Relaxed structures: Pm-3m FeNi3(100) on Pnma TiSi(210)

4 cells of FeNi3(100) on 1 of TiSi(210), with [011] along [001]; the film is strained by +0.6% and −1.7% in the plane and +0.6% along its normal. The learned potential PET-MAD placed the film on the substrate, for up to three pairs of terminations. DFT then relaxed up to 6 Å on each side of the interface, with the rest of the substrate held and the rest of the film rigid, and the same atoms of each slab alone.

The interface (16 Fe, 48 Ni, 20 Si and 20 Ti atoms), relaxed in r2SCAN+rVV10:
104
Lattice="4.9881 0 0 0 9.7399 0 0 0 38.4" pbc="T T F"
Si 0.737 1.668 6.929
Si 1.755 6.538 6.929
Ti 1.88 4.033 7.369
Ti 0.613 8.901 7.367
Si 4.323 3.433 7.642
Si 3.159 8.303 7.641
Ti 3.141 1.139 7.785
Ti 4.34 6.01 7.788
Si 0.66 4.338 9.512
Si 1.832 9.208 9.51
Ti 0.654 1.777 9.598
Ti 1.839 6.647 9.598
Ti 3.108 3.752 10.108
Ti 4.372 8.623 10.109
Si 3.243 1.203 10.288
Si 4.238 6.073 10.288
Si 1.772 2.121 11.903
Si 0.722 6.991 11.903
Ti 0.639 4.425 12.049
Ti 1.855 9.295 12.049
Ti 4.349 1.549 12.541
Ti 3.133 6.419 12.541
Si 3.2 3.856 12.685
Si 4.282 8.726 12.686
Si 1.692 4.805 14.321
Si 0.801 9.674 14.324
Ti 1.933 2.273 14.554
Ti 0.552 7.145 14.556
Ti 3.223 9.209 14.948
Si 4.443 1.734 15.01
Ti 4.255 4.34 14.955
Si 3.034 6.607 15.014
Ti 1.472 4.814 16.864
Ti 1.015 9.681 16.873
Ti 3.585 2.3 17.17
Ti 3.887 7.162 17.178
Si 1.145 2.367 17.46
Si 1.337 7.235 17.458
Si 3.913 4.715 17.565
Si 3.558 9.585 17.556
Ni 2.387 1.084 19.164
Fe 4.928 1.084 19.212
Ni 0.036 3.523 19.181
Fe 2.491 3.539 19.229
Fe 0.11 5.972 19.236
Ni 2.561 5.96 19.162
Ni 4.968 8.415 19.177
Fe 2.438 8.389 19.266
Ni 3.719 2.31 20.935
Ni 3.768 4.747 20.942
Ni 3.756 7.177 20.939
Ni 1.227 2.305 20.957
Ni 1.273 4.742 20.965
Ni 1.26 7.18 20.971
Ni 1.206 9.621 20.962
Ni 3.702 9.617 20.95
Ni 2.481 1.094 22.706
Fe 4.968 1.093 22.712
Fe 2.496 3.526 22.709
Ni 4.985 3.526 22.701
Fe 0.001 5.96 22.714
Ni 2.502 5.962 22.706
Fe 2.489 8.4 22.711
Ni 4.978 8.396 22.708
Ni 1.242 2.31 24.468
Ni 3.736 2.31 24.468
Ni 1.242 4.745 24.468
Ni 3.736 4.745 24.468
Ni 1.242 7.18 24.468
Ni 3.736 7.18 24.468
Ni 1.242 9.615 24.468
Ni 3.736 9.615 24.468
Ni 2.489 1.092 26.23
Fe 4.983 1.092 26.23
Fe 2.489 3.527 26.23
Ni 4.983 3.527 26.23
Ni 2.489 5.962 26.23
Fe 4.983 5.962 26.23
Fe 2.489 8.397 26.23
Ni 4.983 8.397 26.23
Ni 1.242 2.31 27.993
Ni 3.736 2.31 27.993
Ni 1.242 4.745 27.993
Ni 3.736 4.745 27.993
Ni 1.242 7.18 27.993
Ni 3.736 7.18 27.993
Ni 1.242 9.615 27.993
Ni 3.736 9.615 27.993
Ni 2.489 1.092 29.756
Fe 4.983 1.092 29.756
Fe 2.489 3.527 29.756
Ni 4.983 3.527 29.756
Ni 2.489 5.962 29.756
Fe 4.983 5.962 29.756
Fe 2.489 8.397 29.756
Ni 4.983 8.397 29.756
Ni 1.242 2.31 31.519
Ni 3.736 2.31 31.519
Ni 1.242 4.745 31.519
Ni 3.736 4.745 31.519
Ni 1.242 7.18 31.519
Ni 3.736 7.18 31.519
Ni 1.242 9.615 31.519
Ni 3.736 9.615 31.519

The slab of Pnma TiSi(210) alone (20 Si and 20 Ti atoms), relaxed in r2SCAN+rVV10:
40
Lattice="4.9881 0 0 0 9.7399 0 0 0 24" pbc="T T F"
Si 0.737 1.668 6.636
Si 1.755 6.538 6.635
Ti 1.88 4.033 7.075
Ti 0.613 8.901 7.073
Si 4.323 3.433 7.349
Si 3.159 8.303 7.347
Ti 3.141 1.139 7.492
Ti 4.34 6.01 7.495
Si 0.66 4.338 9.219
Si 1.832 9.208 9.217
Ti 0.654 1.777 9.305
Ti 1.839 6.647 9.304
Ti 3.108 3.752 9.815
Ti 4.372 8.623 9.816
Si 3.243 1.203 9.995
Si 4.238 6.073 9.995
Si 1.772 2.121 11.61
Si 0.722 6.991 11.61
Ti 0.639 4.425 11.756
Ti 1.855 9.295 11.756
Ti 4.349 1.549 12.248
Ti 3.133 6.419 12.248
Si 3.217 3.851 12.393
Si 4.265 8.721 12.393
Si 1.756 4.79 14.007
Si 0.739 9.66 14.007
Ti 1.886 2.232 14.206
Ti 0.609 7.101 14.206
Ti 4.344 4.223 14.687
Ti 3.139 9.093 14.687
Si 4.334 1.656 14.807
Si 3.149 6.526 14.807
Ti 0.652 0.009 16.517
Ti 1.844 4.879 16.517
Si 0.668 2.581 16.68
Si 1.828 7.451 16.68
Ti 3.102 1.986 16.944
Ti 4.382 6.856 16.944
Si 4.236 4.349 17.352
Si 3.248 9.219 17.352

The strained slab of Pm-3m FeNi3(100) alone (16 Fe and 48 Ni atoms), relaxed in r2SCAN+rVV10:
64
Lattice="4.9881 0 0 0 9.7399 0 0 0 25.6" pbc="T T F"
Fe 4.979 1.094 6.582
Fe 2.486 3.529 6.582
Fe 4.979 5.964 6.582
Fe 2.486 8.399 6.582
Ni 2.486 1.094 6.709
Ni 4.98 3.529 6.709
Ni 2.486 5.964 6.709
Ni 4.98 8.399 6.709
Ni 1.239 2.311 8.385
Ni 3.733 2.311 8.385
Ni 1.239 4.746 8.385
Ni 3.733 4.746 8.385
Ni 1.239 7.181 8.385
Ni 3.733 7.181 8.385
Ni 1.239 9.616 8.385
Ni 3.733 9.616 8.385
Fe 4.98 1.094 10.144
Fe 2.486 3.529 10.144
Fe 4.98 5.964 10.144
Fe 2.486 8.399 10.144
Ni 2.486 1.094 10.16
Ni 4.98 3.529 10.16
Ni 2.486 5.964 10.16
Ni 4.98 8.399 10.16
Ni 1.239 2.311 11.919
Ni 3.733 2.311 11.919
Ni 1.239 4.746 11.919
Ni 3.733 4.746 11.919
Ni 1.239 7.181 11.919
Ni 3.733 7.181 11.919
Ni 1.239 9.616 11.919
Ni 3.733 9.616 11.919
Ni 2.486 1.094 13.681
Fe 4.98 1.094 13.681
Fe 2.486 3.529 13.681
Ni 4.98 3.529 13.681
Ni 2.486 5.964 13.681
Fe 4.98 5.964 13.681
Fe 2.486 8.399 13.681
Ni 4.98 8.399 13.681
Ni 1.239 2.311 15.444
Ni 3.733 2.311 15.444
Ni 1.239 4.746 15.444
Ni 3.733 4.746 15.444
Ni 1.239 7.181 15.444
Ni 3.733 7.181 15.444
Ni 1.239 9.616 15.444
Ni 3.733 9.616 15.444
Ni 2.486 1.094 17.207
Fe 4.98 1.094 17.207
Fe 2.486 3.529 17.207
Ni 4.98 3.529 17.207
Ni 2.486 5.964 17.207
Fe 4.98 5.964 17.207
Fe 2.486 8.399 17.207
Ni 4.98 8.399 17.207
Ni 1.239 2.311 18.97
Ni 3.733 2.311 18.97
Ni 1.239 4.746 18.97
Ni 3.733 4.746 18.97
Ni 1.239 7.181 18.97
Ni 3.733 7.181 18.97
Ni 1.239 9.616 18.97
Ni 3.733 9.616 18.97

The strained slab of Pm-3m FeNi3(100) alone (16 Fe and 48 Ni atoms), relaxed in r2SCAN+rVV10:
64
Lattice="4.9881 0 0 0 9.7399 0 0 0 25.6" pbc="T T F"
Ni 0.01 0.905 6.686
Ni 2.504 0.905 6.686
Ni 0.01 3.34 6.686
Ni 2.504 3.34 6.686
Ni 0.01 5.775 6.686
Ni 2.504 5.775 6.686
Ni 0.01 8.21 6.686
Ni 2.504 8.21 6.686
Fe 1.257 2.123 8.351
Ni 3.751 2.123 8.395
Ni 1.257 4.558 8.395
Fe 3.751 4.558 8.351
Fe 1.257 6.993 8.351
Ni 3.751 6.993 8.395
Ni 1.257 9.428 8.395
Fe 3.751 9.428 8.351
Ni 0.01 0.905 10.156
Ni 2.504 0.905 10.156
Ni 0.01 3.341 10.156
Ni 2.504 3.341 10.156
Ni 0.01 5.775 10.156
Ni 2.504 5.775 10.156
Ni 0.01 8.21 10.156
Ni 2.504 8.21 10.156
Fe 1.257 2.123 11.919
Ni 3.751 2.123 11.919
Ni 1.257 4.558 11.919
Fe 3.751 4.558 11.919
Fe 1.257 6.993 11.919
Ni 3.751 6.993 11.919
Ni 1.257 9.428 11.919
Fe 3.751 9.428 11.919
Ni 0.01 0.906 13.681
Ni 2.504 0.906 13.681
Ni 0.01 3.341 13.681
Ni 2.504 3.341 13.681
Ni 0.01 5.775 13.681
Ni 2.504 5.775 13.681
Ni 0.01 8.21 13.681
Ni 2.504 8.21 13.681
Fe 1.257 2.123 15.444
Ni 3.751 2.123 15.444
Ni 1.257 4.558 15.444
Fe 3.751 4.558 15.444
Fe 1.257 6.993 15.444
Ni 3.751 6.993 15.444
Ni 1.257 9.428 15.444
Fe 3.751 9.428 15.444
Ni 0.01 0.906 17.207
Ni 2.504 0.906 17.207
Ni 0.01 3.341 17.207
Ni 2.504 3.341 17.207
Ni 0.01 5.775 17.207
Ni 2.504 5.775 17.207
Ni 0.01 8.21 17.207
Ni 2.504 8.21 17.207
Fe 1.257 2.123 18.97
Ni 3.751 2.123 18.97
Ni 1.257 4.558 18.97
Fe 3.751 4.558 18.97
Fe 1.257 6.993 18.97
Ni 3.751 6.993 18.97
Ni 1.257 9.428 18.97
Fe 3.751 9.428 18.97
